Relaxed surfaces of Sr3Sc2Si3O12 (Ia-3d)

Miller indices refer to the conventional cell with roughly a = 12.5 Å. A slab's termination, or an adsorbate's site, needn't be the most stable one. Unless it was free, the lattice is the bulk crystal's, which may come from another functional.

A (100) slab (96 O, 16 Sc, 24 Si and 24 Sr atoms), relaxed in r2SCAN with the first 68 atoms held:
160
Lattice="12.5475 0 0 0 12.5475 0 0 0 27.9475" pbc="T T F"
O 8.862 1.169 11.834
O 3.685 5.105 11.834
O 9.959 7.442 11.834
O 2.588 11.379 11.834
O 5.105 2.566 11.857
O 7.442 3.708 11.857
O 1.169 8.84 11.857
O 11.379 9.981 11.857
Si 1.568 0 12.405
Sr 4.705 0 12.405
Si 7.842 0 12.405
Sr 10.979 0 12.405
Sc 3.137 3.137 12.405
Sc 9.411 3.137 12.405
Sr 1.568 6.274 12.405
Si 4.705 6.274 12.405
Sr 7.842 6.274 12.405
Si 10.979 6.274 12.405
Sc 3.137 9.411 12.405
Sc 9.411 9.411 12.405
O 2.588 1.169 12.976
O 11.379 2.566 12.954
O 1.169 3.708 12.954
O 9.959 5.105 12.976
O 3.685 7.442 12.976
O 7.442 8.84 12.954
O 5.105 9.981 12.954
O 8.862 11.379 12.976
O 6.822 0.571 13.574
O 5.725 5.703 13.574
O 11.999 6.845 13.574
O 0.549 11.977 13.574
Si 0 3.137 13.974
Sr 6.274 3.137 13.974
Sr 0 9.411 13.974
Si 6.274 9.411 13.974
O 8.84 2.588 14.373
O 3.708 3.685 14.373
O 9.981 8.862 14.373
O 2.566 9.959 14.373
O 10.579 0.549 14.971
O 0.571 1.968 14.994
O 11.977 4.306 14.994
O 1.968 5.725 14.971
O 8.242 6.822 14.971
O 5.703 8.242 14.994
O 6.845 10.579 14.994
O 4.306 11.999 14.971
Sc 0 0 15.542
Sc 6.274 0 15.542
Sr 3.137 1.568 15.542
Si 9.411 1.568 15.542
Si 3.137 4.705 15.542
Sr 9.411 4.705 15.542
Sc 0 6.274 15.542
Sc 6.274 6.274 15.542
Sr 3.137 7.842 15.542
Si 9.411 7.842 15.542
Si 3.137 10.979 15.542
Sr 9.411 10.979 15.542
O 8.242 0.549 16.113
O 5.703 1.968 16.091
O 6.845 4.306 16.091
O 4.306 5.725 16.113
O 10.579 6.822 16.113
O 0.571 8.242 16.091
O 11.977 10.579 16.091
O 1.968 11.999 16.113
Si 6.274 9.411 7.724
Sr 0 9.411 7.76
O 3.722 2.363 8.074
O 8.825 3.911 8.074
O 2.359 8.743 8.149
O 10.188 10.078 8.149
O 6.889 8.22 8.634
O 5.659 10.602 8.634
O 4.309 6.841 8.737
O 8.238 11.98 8.737
O 1.957 0.442 8.796
O 10.59 5.832 8.796
O 11.729 1.708 8.915
O 0.818 4.566 8.915
Sr 9.342 1.743 9.018
Sr 3.206 4.531 9.018
Sr 9.479 7.932 9.213
Sr 3.068 10.889 9.213
Si 3.172 1.46 9.27
Si 9.376 4.814 9.27
Si 3.08 7.805 9.279
Si 9.467 11.016 9.279
Sc 0.037 0.106 9.44
Sc 6.402 0.079 9.411
Sc 6.146 6.195 9.411
Sc 12.511 6.168 9.44
O 4.363 0.399 9.804
O 8.184 5.874 9.804
O 11.999 8.261 9.776
O 0.549 10.56 9.776
O 6.851 1.941 9.858
O 5.697 4.333 9.858
O 1.963 6.788 9.906
O 10.585 12.033 9.906
O 3.705 8.867 10.427
O 8.842 9.954 10.427
O 2.64 2.498 10.455
O 9.907 3.775 10.455
Sr 0 3.137 10.667
Si 6.274 3.137 10.817
Si 0 9.411 10.831
Sr 6.274 9.411 10.842
O 0.543 0.608 11.301
O 12.004 5.666 11.301
O 5.729 6.882 11.257
O 6.819 11.939 11.257
O 10.006 2.59 16.665
O 2.541 3.683 16.665
O 8.83 8.818 16.687
O 3.717 10.003 16.687
Sr 0 3.137 17.021
Si 6.274 3.137 17.093
Si 0 9.411 17.148
Sr 6.274 9.411 17.295
O 6.896 6.745 17.551
O 5.652 12.076 17.551
O 11.922 0.848 17.892
O 0.625 5.426 17.892
O 3.49 1.163 18.106
O 9.058 5.111 18.106
O 11.352 8.85 18.085
O 1.195 9.971 18.085
O 7.434 2.636 18.154
O 5.114 3.638 18.154
Sc 3.123 3.143 18.459
Sc 9.425 3.131 18.459
O 4.442 8.339 18.585
Sc 9.417 9.162 18.596
Sc 3.13 9.66 18.596
O 8.105 10.483 18.585
Si 4.62 0.115 18.703
Si 7.927 6.159 18.703
Sr 7.702 0.141 18.793
Sr 4.845 6.133 18.793
Sr 11.202 6.472 18.929
Sr 1.346 12.349 18.929
O 1.282 2.597 19.051
O 11.265 3.676 19.051
O 8.848 7.379 19.317
O 3.7 11.442 19.317
Si 11.185 0.716 19.405
O 9.677 1.354 19.417
O 2.871 4.92 19.417
Si 1.362 5.558 19.405
O 5.523 0.906 19.807
O 7.024 5.368 19.807
O 1.11 7.057 19.835
O 11.437 11.764 19.835
Si 0 3.137 19.923
Sr 6.274 3.137 20.244
O 12.02 1.72 20.541
O 0.527 4.554 20.541

A (100) slab (96 O, 16 Sc, 24 Si and 24 Sr atoms), relaxed in r2SCAN with the first 68 atoms held:
160
Lattice="12.5475 0 0 0 12.5475 0 0 0 27.5478" pbc="T T F"
O 3.685 1.169 11.834
O 8.862 5.105 11.834
O 2.588 7.442 11.834
O 9.959 11.379 11.834
O 7.442 2.566 11.857
O 5.105 3.708 11.857
O 11.379 8.84 11.857
O 1.169 9.981 11.857
Sr 1.568 0 12.405
Si 4.705 0 12.405
Sr 7.842 0 12.405
Si 10.979 0 12.405
Sc 3.137 3.137 12.405
Sc 9.411 3.137 12.405
Si 1.568 6.274 12.405
Sr 4.705 6.274 12.405
Si 7.842 6.274 12.405
Sr 10.979 6.274 12.405
Sc 3.137 9.411 12.405
Sc 9.411 9.411 12.405
O 9.959 1.169 12.976
O 1.169 2.566 12.954
O 11.379 3.708 12.954
O 2.588 5.105 12.976
O 8.862 7.442 12.976
O 5.105 8.84 12.954
O 7.442 9.981 12.954
O 3.685 11.379 12.976
O 5.725 0.571 13.574
O 6.822 5.703 13.574
O 0.549 6.845 13.574
O 11.999 11.977 13.574
Si 0 3.137 13.974
Sr 6.274 3.137 13.974
Sr 0 9.411 13.974
Si 6.274 9.411 13.974
O 3.708 2.588 14.373
O 8.84 3.685 14.373
O 2.566 8.862 14.373
O 9.981 9.959 14.373
O 1.968 0.549 14.971
O 11.977 1.968 14.994
O 0.571 4.306 14.994
O 10.579 5.725 14.971
O 4.306 6.822 14.971
O 6.845 8.242 14.994
O 5.703 10.579 14.994
O 8.242 11.999 14.971
Sc 0 0 15.542
Sc 6.274 0 15.542
Si 3.137 1.568 15.542
Sr 9.411 1.568 15.542
Sr 3.137 4.705 15.542
Si 9.411 4.705 15.542
Sc 0 6.274 15.542
Sc 6.274 6.274 15.542
Si 3.137 7.842 15.542
Sr 9.411 7.842 15.542
Sr 3.137 10.979 15.542
Si 9.411 10.979 15.542
O 4.306 0.549 16.113
O 6.845 1.968 16.091
O 5.703 4.306 16.091
O 8.242 5.725 16.113
O 1.968 6.822 16.113
O 11.977 8.242 16.091
O 0.571 10.579 16.091
O 10.579 11.999 16.113
Si 0 3.137 7.686
Sr 6.274 3.137 7.736
Sr 0 9.411 7.736
Si 6.274 9.411 7.686
O 8.602 2.461 8.067
O 3.946 3.813 8.067
O 10.22 8.735 8.067
O 2.328 10.086 8.067
O 10.529 0.494 8.662
O 0.569 1.946 8.689
O 11.979 4.328 8.689
O 2.018 5.78 8.662
O 8.292 6.768 8.662
O 5.705 8.219 8.689
O 6.843 10.602 8.689
O 4.256 12.053 8.662
Si 9.298 1.496 9.184
Sr 3.171 1.678 9.245
Sr 9.377 4.596 9.245
Si 3.249 4.778 9.184
Si 9.523 7.77 9.184
Sr 3.103 7.952 9.245
Sr 9.445 10.869 9.245
Si 3.024 11.051 9.184
Sc 12.396 0.082 9.423
Sc 0.151 6.192 9.423
Sc 6.425 6.356 9.423
Sc 6.123 12.466 9.423
O 8.146 0.41 9.702
O 4.401 5.864 9.702
O 10.675 6.684 9.702
O 1.872 12.138 9.702
O 5.739 1.966 9.76
O 6.809 4.307 9.76
O 0.535 8.24 9.76
O 12.013 10.581 9.76
O 9.921 2.505 10.342
O 2.627 3.768 10.342
O 8.9 8.779 10.342
O 3.647 10.042 10.342
Sr 0 3.137 10.907
Si 6.274 3.137 10.859
Si 0 9.411 10.859
Sr 6.274 9.411 10.907
O 11.983 0.615 11.226
O 0.565 5.659 11.226
O 6.838 6.888 11.226
O 5.709 11.933 11.226
O 2.539 2.605 16.636
O 10.009 3.668 16.636
O 3.735 8.879 16.636
O 8.813 9.942 16.636
Si 6.274 3.137 17.158
Si 0 9.411 17.158
Sr 0 3.137 17.37
Sr 6.274 9.411 17.37
O 0.551 0.558 17.452
O 11.996 5.715 17.452
O 5.722 6.832 17.452
O 6.825 11.989 17.452
O 8.882 1.153 17.968
O 3.666 5.121 17.968
O 9.939 7.427 17.968
O 2.608 11.394 17.968
O 5.101 2.535 18.087
O 7.446 3.739 18.087
O 1.173 8.808 18.087
O 11.375 10.013 18.087
Sc 3.177 3.113 18.535
Sc 9.371 3.16 18.535
Sc 3.097 9.387 18.535
Sc 9.45 9.434 18.535
Si 1.643 0.024 18.594
Si 4.63 6.297 18.594
Si 10.904 6.25 18.594
Si 7.917 12.524 18.594
Sr 4.871 0.129 18.993
O 11.024 2.271 19.026
O 1.524 4.002 19.026
Sr 7.676 6.145 18.993
Sr 1.403 6.403 18.993
O 7.797 8.545 19.026
O 4.75 10.276 19.026
Sr 11.145 12.418 18.993
O 2.644 1.216 19.09
O 9.903 5.058 19.09
O 3.629 7.489 19.09
O 8.918 11.332 19.09
O 7.079 0.57 19.823
O 5.468 5.704 19.823
O 11.742 6.844 19.823
O 0.806 11.977 19.823

A (110) slab (96 O, 16 Sc, 24 Si and 24 Sr atoms), relaxed in r2SCAN with the first 86 atoms held:
160
Lattice="10.8664 0 0 -3.6221 10.245 0 0 0 33.1448" pbc="T T F"
O 6.582 1.598 12.136
O 6.095 8.647 12.136
O 9.717 1.484 12.333
O 4.746 3.629 12.348
O 7.932 6.616 12.348
O 2.96 8.76 12.333
Sr 2.717 1.921 12.454
Si 6.339 3.202 12.454
Si 6.339 7.043 12.454
Sr -0.906 8.324 12.454
O 4.284 0.113 13.124
O -1.321 4.104 13.14
O 3.132 6.141 13.14
O -2.473 10.132 13.124
Sr 8.15 0 13.563
Si -0.906 2.561 13.563
Sr 0.906 5.122 13.563
Si 2.717 7.684 13.563
O 0.688 2.684 13.985
O 6.754 3.607 14.001
O 5.923 6.638 14.001
O 1.123 7.561 13.985
Si 4.528 0.64 14.672
Sr 4.528 4.482 14.672
Sr 8.15 5.763 14.672
Si -2.717 9.605 14.672
O 3.594 2 14.777
O 9.027 1.973 14.793
O -1.783 8.245 14.777
O 3.651 8.272 14.793
O 6.121 0.945 14.989
O 6.557 9.3 14.989
O 1.321 0.497 15.797
Sc 1.811 2.561 15.781
Sc 7.244 2.561 15.781
O 2.301 4.625 15.765
O -0.49 5.62 15.765
Sc 0 7.684 15.781
Sc 5.433 7.684 15.781
O 0.49 9.748 15.797
O 8.368 4.177 16.572
O 4.31 6.068 16.572
O 0.028 3.123 16.785
O 5.462 3.15 16.769
O 1.783 7.122 16.785
O 7.216 7.095 16.769
Sr 9.961 0.64 16.89
Si -0.906 4.482 16.89
Si 2.717 5.763 16.89
Sr 2.717 9.605 16.89
O 7.734 1.516 17.56
O 2.935 2.439 17.576
O -1.123 7.806 17.576
O 4.943 8.729 17.56
Sr 2.717 0 17.999
Si 4.528 2.561 17.999
Sr 6.339 5.122 17.999
Si -2.717 7.684 17.999
O 4.943 1.018 18.422
O -0.662 5.009 18.437
O 2.473 5.236 18.437
O -3.132 9.227 18.422
Si 8.15 1.921 19.108
Sr 0.906 3.202 19.108
Sr 0.906 7.043 19.108
Si 4.528 8.324 19.108
O 9.743 1.494 19.213
O 4.771 3.638 19.229
O 7.906 6.607 19.229
O 2.935 8.751 19.213
O 7.906 3.525 19.425
O 4.771 6.72 19.425
Sc 0 0 20.217
Sc 5.433 0 20.217
O 1.783 1.15 20.201
O 7.216 1.15 20.233
Sc -1.811 5.122 20.217
Sc 3.622 5.122 20.217
O 0.028 9.095 20.201
O 5.462 9.095 20.233
O 2.473 3.525 21.009
O -0.662 6.72 21.009
O 4.31 1.494 21.221
O -0.662 3.638 21.205
O 2.473 6.607 21.205
O -2.499 8.751 21.221
O 1.307 9.654 7.2
O 3.32 7.759 7.653
Sr 7.153 1.009 7.782
Sr -0.81 5.922 7.805
O 3.248 2.462 7.934
O -1.898 8.065 7.85
O 9.152 2.382 8.017
Sr 2.903 5.364 7.956
Si 2.06 8.625 8.15
Sr 2.807 0.033 8.406
O 5.879 2.729 8.554
O 0.911 4.5 8.735
O 0.944 7.395 8.671
O 6.485 7.467 8.836
Si 4.342 2.645 9.085
Si 8.036 7.75 9.136
Sr 6.443 4.988 9.331
Si 9.832 1.975 9.388
O 2.645 9.598 9.396
O 0.677 1.892 9.63
O 4.144 4.229 9.641
O 8.576 6.198 9.618
O 9.331 0.522 9.901
Si 0.783 3.553 10.012
Sr 4.592 8.308 10.015
O 4.133 1.458 10.244
O -0.91 3.473 10.288
O -2.536 8.953 10.254
O 2.594 6.585 10.378
Si 1.068 7.159 10.353
O 0.679 8.664 10.807
O 0.026 6.194 11.18
Sc 5.471 0.059 11.319
O 1.751 3.849 11.27
O 5.403 6.284 11.347
O 7.243 4.046 11.381
Sc 8.975 5.064 11.365
Sc 3.676 5.167 11.392
Sc 7.11 10.185 11.412
Si 2.738 1.925 21.267
Sr 6.293 3.18 21.322
Sr 6.382 7.074 21.324
Si -0.936 8.32 21.273
O 10.315 0.972 21.986
O 4.705 4.992 22.037
O 7.942 5.249 22.028
O 2.296 9.242 22.025
Si 9.949 2.52 22.402
Si 2.727 7.706 22.386
Sr 1.002 4.986 22.54
O 2.276 1.496 22.747
O 8.367 2.491 22.833
O -0.53 8.744 22.847
Sr 4.498 10.244 22.766
O 4.286 7.744 22.857
Si 4.447 4.515 23.622
Si 8.243 5.693 23.598
Sr 4.533 0.684 23.687
O 0.037 2.914 23.682
O 5.374 3.142 23.711
O 7.425 7.125 23.747
O 1.75 7.214 23.657
Sr -2.817 9.785 23.655
O -0.999 6.046 23.847
O 2.897 4.059 23.933
Sc -0.019 7.594 24.272
Sc 1.865 2.413 24.453
Sc 7.197 2.743 24.488
Sc 5.542 7.483 24.475
O 5.912 9.328 24.544
O 6.726 0.912 24.568
O 7.859 4.644 24.73
O 4.881 5.602 24.711
O 2.438 0.75 25.193

A (211) slab (96 O, 16 Sc, 24 Si and 24 Sr atoms), relaxed in r2SCAN with the first 68 atoms held:
160
Lattice="10.8664 0 0 0 17.7448 0 0 0 25.968" pbc="T T F"
O 8.393 2.657 11.111
O 2.96 6.216 11.111
Sr 4.528 2.218 11.225
Sc 1.811 4.436 11.225
Sc 7.244 4.436 11.225
Sr 9.961 6.654 11.225
Sr 4.528 11.09 11.225
Sc 1.811 13.309 11.225
Sc 7.244 13.309 11.225
Sr 9.961 15.527 11.225
O 0.662 2.657 11.338
O 6.095 6.216 11.338
O 3.132 8.888 11.722
O 8.565 17.729 11.722
Si 0.906 1.109 11.865
Si 6.339 7.763 11.865
Sr 0.906 9.981 11.865
Sr 6.339 16.636 11.865
O 2.499 0.792 12.17
O 7.932 8.081 12.17
O 6.754 11.513 12.243
O 1.321 15.104 12.243
O 3.594 13.293 12.375
O 9.027 13.324 12.375
O 6.095 3.448 12.709
O 0.662 5.424 12.709
O 9.545 10.652 12.74
O 0.688 12.305 12.718
O 6.121 14.312 12.718
O 4.112 15.965 12.74
O 2.96 3.645 12.822
O 8.393 5.228 12.822
Sr 9.961 3.327 13.146
Sr 4.528 5.545 13.146
Si 9.961 12.2 13.146
Si 4.528 14.418 13.146
O 5.405 0.988 13.197
O 10.838 1.004 13.224
O 5.405 7.869 13.224
O 10.838 7.884 13.197
O 4.746 10.668 13.663
O 10.179 15.949 13.663
Sc 3.622 0 13.786
Sc 9.055 0 13.786
Si 6.339 2.218 13.786
Si 0.906 6.654 13.786
Sc 3.622 8.872 13.786
Sc 9.055 8.872 13.786
Si 6.339 11.09 13.786
Si 0.906 15.527 13.786
O 7.932 1.795 13.908
O 2.499 7.077 13.908
O 1.84 9.876 14.347
O 7.273 16.741 14.347
Si 2.717 3.327 14.426
Si 8.15 5.545 14.426
O 7.273 9.86 14.374
Sr 2.717 12.2 14.426
Sr 8.15 14.418 14.426
O 1.84 16.757 14.374
O 9.717 12.517 14.749
O 4.284 14.1 14.749
O 3.132 1.78 14.831
O 8.565 7.093 14.831
O 1.123 3.432 14.854
O 6.557 5.44 14.854
O 6.582 12.321 14.863
O 1.149 14.297 14.863
O 10.185 12.626 7.632
O 4.752 13.991 7.632
O 1.624 9.443 7.694
O 7.057 17.174 7.694
Sr 6.788 12.545 7.811
Sr 1.355 14.072 7.811
O 4.274 10.248 7.961
O 9.707 16.369 7.961
O 1.168 1.774 8.189
O 6.601 7.098 8.189
O 7.053 10.297 8.473
O 1.62 16.32 8.473
Sc 5.731 9.024 8.621
Si 2.892 9.803 8.65
Si 8.325 16.814 8.65
Sc 0.297 17.593 8.621
Si 2.579 2.08 8.82
Si 8.012 6.792 8.82
Sc 0.074 9.064 8.754
Sc 5.508 17.553 8.754
O 3.722 0.982 8.877
O 9.155 7.891 8.877
O 8.858 0.647 9.248
O 3.425 8.226 9.248
Si 10.002 12.339 9.182
Si 4.569 14.279 9.182
Sr 10.122 3.291 9.316
Sr 4.689 5.582 9.316
O 2.929 3.456 9.484
O 8.362 5.417 9.484
O 10.317 10.729 9.608
O 4.884 15.888 9.608
O 8.457 12.581 9.72
O 3.024 14.036 9.72
O 2.452 10.805 9.851
O 7.885 15.812 9.851
O 5.868 3.833 9.962
O 0.435 5.04 9.962
O 5.629 13.265 9.969
O 0.196 13.352 9.969
O 6.479 0.779 10.243
O 1.046 8.093 10.243
O 0.515 0.043 10.648
O 5.948 8.83 10.648
Si 8.076 1.112 10.671
Si 2.643 7.76 10.671
Sr 8.122 10.149 10.704
Sr 2.689 16.468 10.704
O 3.62 4.409 15.22
O 9.053 4.463 15.22
O 5.925 2.627 15.305
O 0.492 6.246 15.305
O 10.135 9.614 15.399
O 4.702 17.003 15.399
Si 0.896 9.958 15.739
Si 6.329 16.659 15.739
O 4.138 8.971 15.801
O 9.571 17.646 15.801
Sr 0.953 1.122 15.948
Sr 6.386 7.75 15.948
O 1.099 11.502 16.16
O 6.532 15.115 16.16
Sc 10.853 4.296 16.412
Sc 5.42 4.576 16.412
Sr 8.207 11.058 16.434
O 4.142 11.656 16.418
O 9.575 14.962 16.418
Sr 2.774 15.56 16.434
Sc 10.721 13.088 16.466
Sc 5.288 13.529 16.466
Sr 8.113 2.082 16.561
Sr 2.68 6.79 16.561
Si 4.749 10.237 16.556
Si 10.182 16.38 16.556
O 6.733 0.041 16.808
O 1.3 8.831 16.808
Sr 4.667 1.259 16.91
O 10.314 2.574 16.886
O 4.881 6.298 16.886
Sr 10.1 7.613 16.91
O 6.122 9.973 17.246
O 0.689 16.644 17.246
O 7.216 4.241 17.65
O 1.782 4.631 17.65
O 9.538 12.377 17.634
O 4.104 14.24 17.634
O 2.375 1.914 17.756
Si 2.776 3.427 17.82
Si 8.209 5.446 17.82
O 7.808 6.959 17.756
O 4.346 3.565 17.923
O 9.779 5.307 17.923
